Relaxed structures from a DFT study of these cases:
- Mg in place of one Cu atom in the top plane of the Cu(100) surface
- Mg in place of one Cu atom 1.8 Å below the Cu(100) surface
- Mg in place of one Cu atom 3.6 Å below the Cu(100) surface
- Mg in place of one Cu atom 5.4 Å below the Cu(100) surface

They can include metastable forms, forms that only their symmetry keeps from distorting, and reference structures, such as a clean host or a free molecule. Many lattices were held, and may come from another functional. Learned potentials proposed many of the starting structures, and made any amorphous part.

A slab (62 Cu and 1 Mg atoms), relaxed in rev-vdW-DF2 with the first 18 atoms held:
63
Lattice="7.6515 0 0 0 7.6515 0 0 0 24.3" pbc="T T F"
Cu 1.275 1.275 5.5
Cu 3.826 1.275 5.5
Cu 6.376 1.275 5.5
Cu 1.275 3.826 5.5
Cu 3.826 3.826 5.5
Cu 6.376 3.826 5.5
Cu 1.275 6.376 5.5
Cu 3.826 6.376 5.5
Cu 6.376 6.376 5.5
Cu 0 0 7.303
Cu 2.55 0 7.303
Cu 5.101 0 7.303
Cu 0 2.55 7.303
Cu 2.55 2.55 7.303
Cu 5.101 2.55 7.303
Cu 0 5.101 7.303
Cu 2.55 5.101 7.303
Cu 5.101 5.101 7.303
Cu 1.274 1.274 9.108
Cu 3.827 1.274 9.108
Cu 6.376 1.275 9.107
Cu 1.274 3.827 9.108
Cu 3.827 3.827 9.108
Cu 6.376 3.826 9.107
Cu 1.275 6.376 9.107
Cu 3.826 6.376 9.107
Cu 6.376 6.376 9.106
Cu 2.55 2.55 10.902
Cu 5.104 2.55 10.91
Cu 7.649 2.55 10.911
Cu 2.55 5.104 10.91
Cu 5.103 5.103 10.912
Cu 7.65 5.103 10.913
Cu 2.55 7.649 10.911
Cu 5.103 7.65 10.913
Cu 7.649 7.65 10.913
Cu 1.278 1.278 12.706
Cu 3.824 1.278 12.705
Cu 6.376 1.272 12.718
Cu 1.278 3.824 12.705
Cu 3.824 3.824 12.705
Cu 6.376 3.83 12.718
Cu 1.272 6.376 12.718
Cu 3.83 6.376 12.718
Cu 6.376 6.376 12.732
Cu 2.55 0.017 14.496
Cu 0.017 2.55 14.496
Cu 2.552 2.552 14.533
Cu 5.088 2.55 14.495
Cu 2.55 5.088 14.495
Cu 5.109 5.109 14.534
Cu 7.643 5.108 14.534
Cu 5.108 7.643 14.534
Cu 7.643 7.643 14.534
Cu 6.377 1.322 16.25
Cu 1.322 6.377 16.25
Cu 1.266 1.267 16.281
Cu 3.841 1.267 16.281
Cu 1.267 3.841 16.281
Cu 3.841 3.842 16.282
Cu 6.378 3.774 16.251
Cu 3.774 6.379 16.251
Mg 6.374 6.373 16.697

A slab (62 Cu and 1 Mg atoms), relaxed in rev-vdW-DF2 with the first 18 atoms held:
63
Lattice="7.6515 0 0 0 7.6515 0 0 0 24.3" pbc="T T F"
Cu 1.275 1.275 5.5
Cu 3.826 1.275 5.5
Cu 6.376 1.275 5.5
Cu 1.275 3.826 5.5
Cu 3.826 3.826 5.5
Cu 6.376 3.826 5.5
Cu 1.275 6.376 5.5
Cu 3.826 6.376 5.5
Cu 6.376 6.376 5.5
Cu 0 0 7.303
Cu 2.55 0 7.303
Cu 5.101 0 7.303
Cu 0 2.55 7.303
Cu 2.55 2.55 7.303
Cu 5.101 2.55 7.303
Cu 0 5.101 7.303
Cu 2.55 5.101 7.303
Cu 5.101 5.101 7.303
Cu 1.274 1.274 9.115
Cu 3.826 1.277 9.111
Cu 6.377 1.274 9.115
Cu 1.276 3.826 9.111
Cu 3.826 3.826 9.098
Cu 6.375 3.826 9.111
Cu 1.274 6.378 9.115
Cu 3.826 6.375 9.111
Cu 6.377 6.378 9.115
Cu 0 0 10.935
Cu 2.555 0 10.921
Cu 5.096 0 10.921
Cu 0 2.556 10.921
Cu 2.557 2.557 10.914
Cu 5.094 2.557 10.914
Cu 0 5.096 10.921
Cu 2.557 5.095 10.914
Cu 5.094 5.095 10.914
Cu 1.296 1.297 12.718
Cu 3.826 1.28 12.742
Cu 6.355 1.297 12.717
Cu 1.28 3.826 12.742
Cu 3.826 3.826 12.749
Cu 6.372 3.826 12.742
Cu 1.297 6.355 12.718
Cu 3.826 6.372 12.742
Cu 6.355 6.355 12.717
Cu 2.576 0 14.577
Cu 5.075 0.001 14.577
Mg 7.651 0 14.577
Cu 2.543 2.543 14.57
Cu 5.109 2.543 14.57
Cu 0 2.576 14.577
Cu 0 5.076 14.577
Cu 2.543 5.109 14.57
Cu 5.109 5.109 14.57
Cu 3.826 1.279 16.343
Cu 1.278 3.826 16.343
Cu 3.826 3.827 16.323
Cu 6.373 3.826 16.343
Cu 3.826 6.374 16.343
Cu 1.297 1.297 16.397
Cu 6.355 1.297 16.397
Cu 1.297 6.355 16.397
Cu 6.355 6.355 16.398

A slab (62 Cu and 1 Mg atoms), relaxed in rev-vdW-DF2 with the first 18 atoms held:
63
Lattice="7.6515 0 0 0 7.6515 0 0 0 24.3" pbc="T T F"
Cu 1.275 1.275 5.5
Cu 3.826 1.275 5.5
Cu 6.376 1.275 5.5
Cu 1.275 3.826 5.5
Cu 3.826 3.826 5.5
Cu 6.376 3.826 5.5
Cu 1.275 6.376 5.5
Cu 3.826 6.376 5.5
Cu 6.376 6.376 5.5
Cu 0 0 7.303
Cu 2.55 0 7.303
Cu 5.101 0 7.303
Cu 0 2.55 7.303
Cu 2.55 2.55 7.303
Cu 5.101 2.55 7.303
Cu 0 5.101 7.303
Cu 2.55 5.101 7.303
Cu 5.101 5.101 7.303
Cu 1.275 1.276 9.128
Cu 3.828 1.276 9.111
Cu 6.373 1.276 9.11
Cu 1.276 3.829 9.111
Cu 3.834 3.834 9.107
Cu 6.369 3.835 9.107
Cu 1.276 6.373 9.11
Cu 3.834 6.369 9.107
Cu 6.369 6.369 9.106
Cu 2.572 2.572 10.907
Cu 5.101 2.553 10.929
Cu 7.629 2.573 10.907
Cu 2.553 5.101 10.929
Cu 5.101 5.102 10.944
Cu 7.649 5.102 10.929
Cu 2.572 7.629 10.907
Cu 5.102 7.649 10.929
Cu 7.629 7.629 10.906
Mg 1.276 1.276 12.765
Cu 3.858 1.276 12.765
Cu 6.347 1.276 12.764
Cu 3.819 3.819 12.763
Cu 6.381 3.82 12.762
Cu 1.276 3.859 12.765
Cu 1.276 6.347 12.764
Cu 3.82 6.381 12.762
Cu 6.382 6.382 12.761
Cu 2.578 2.578 14.621
Cu 5.103 2.556 14.597
Cu 7.626 2.578 14.621
Cu 2.556 5.103 14.597
Cu 5.102 5.102 14.579
Cu 7.646 5.103 14.596
Cu 2.578 7.626 14.621
Cu 5.104 7.646 14.596
Cu 7.626 7.626 14.621
Cu 1.277 1.277 16.322
Cu 3.836 1.277 16.362
Cu 6.37 1.277 16.364
Cu 1.277 3.836 16.362
Cu 3.839 3.839 16.372
Cu 6.368 3.839 16.374
Cu 1.277 6.37 16.364
Cu 3.839 6.367 16.374
Cu 6.368 6.367 16.375

A slab (62 Cu and 1 Mg atoms), relaxed in rev-vdW-DF2 with the first 18 atoms held:
63
Lattice="7.6515 0 0 0 7.6515 0 0 0 24.3" pbc="T T F"
Cu 1.275 1.275 5.5
Cu 3.826 1.275 5.5
Cu 6.376 1.275 5.5
Cu 1.275 3.826 5.5
Cu 3.826 3.826 5.5
Cu 6.376 3.826 5.5
Cu 1.275 6.376 5.5
Cu 3.826 6.376 5.5
Cu 6.376 6.376 5.5
Cu 0 0 7.303
Cu 2.55 0 7.303
Cu 5.101 0 7.303
Cu 0 2.55 7.303
Cu 2.55 2.55 7.303
Cu 5.101 2.55 7.303
Cu 0 5.101 7.303
Cu 2.55 5.101 7.303
Cu 5.101 5.101 7.303
Cu 1.295 1.295 9.094
Cu 3.826 1.278 9.117
Cu 6.357 1.295 9.094
Cu 1.278 3.826 9.117
Cu 3.826 3.826 9.126
Cu 6.373 3.826 9.117
Cu 1.295 6.357 9.094
Cu 3.826 6.373 9.117
Cu 6.357 6.357 9.094
Cu 2.582 0 10.946
Cu 5.069 0 10.946
Cu 2.546 2.546 10.944
Cu 5.105 2.546 10.944
Cu 0 2.582 10.946
Cu 0 5.07 10.946
Cu 2.546 5.106 10.944
Cu 5.106 5.106 10.944
Mg 0 0 10.954
Cu 1.3 1.3 12.8
Cu 3.826 1.281 12.774
Cu 6.352 1.3 12.8
Cu 1.281 3.826 12.774
Cu 3.826 3.826 12.76
Cu 6.371 3.826 12.774
Cu 1.3 6.352 12.8
Cu 3.826 6.371 12.774
Cu 6.352 6.352 12.8
Cu 0 0 14.566
Cu 2.557 0.001 14.589
Cu 5.095 0.001 14.589
Cu 0 2.557 14.589
Cu 2.56 2.561 14.598
Cu 5.091 2.561 14.598
Cu 0 5.095 14.589
Cu 2.56 5.092 14.598
Cu 5.091 5.092 14.598
Cu 1.274 1.275 16.333
Cu 3.826 1.277 16.346
Cu 6.377 1.275 16.333
Cu 1.277 3.826 16.346
Cu 6.375 3.826 16.346
Cu 1.274 6.378 16.333
Cu 3.826 6.376 16.346
Cu 6.377 6.378 16.333
Cu 3.826 3.827 16.372
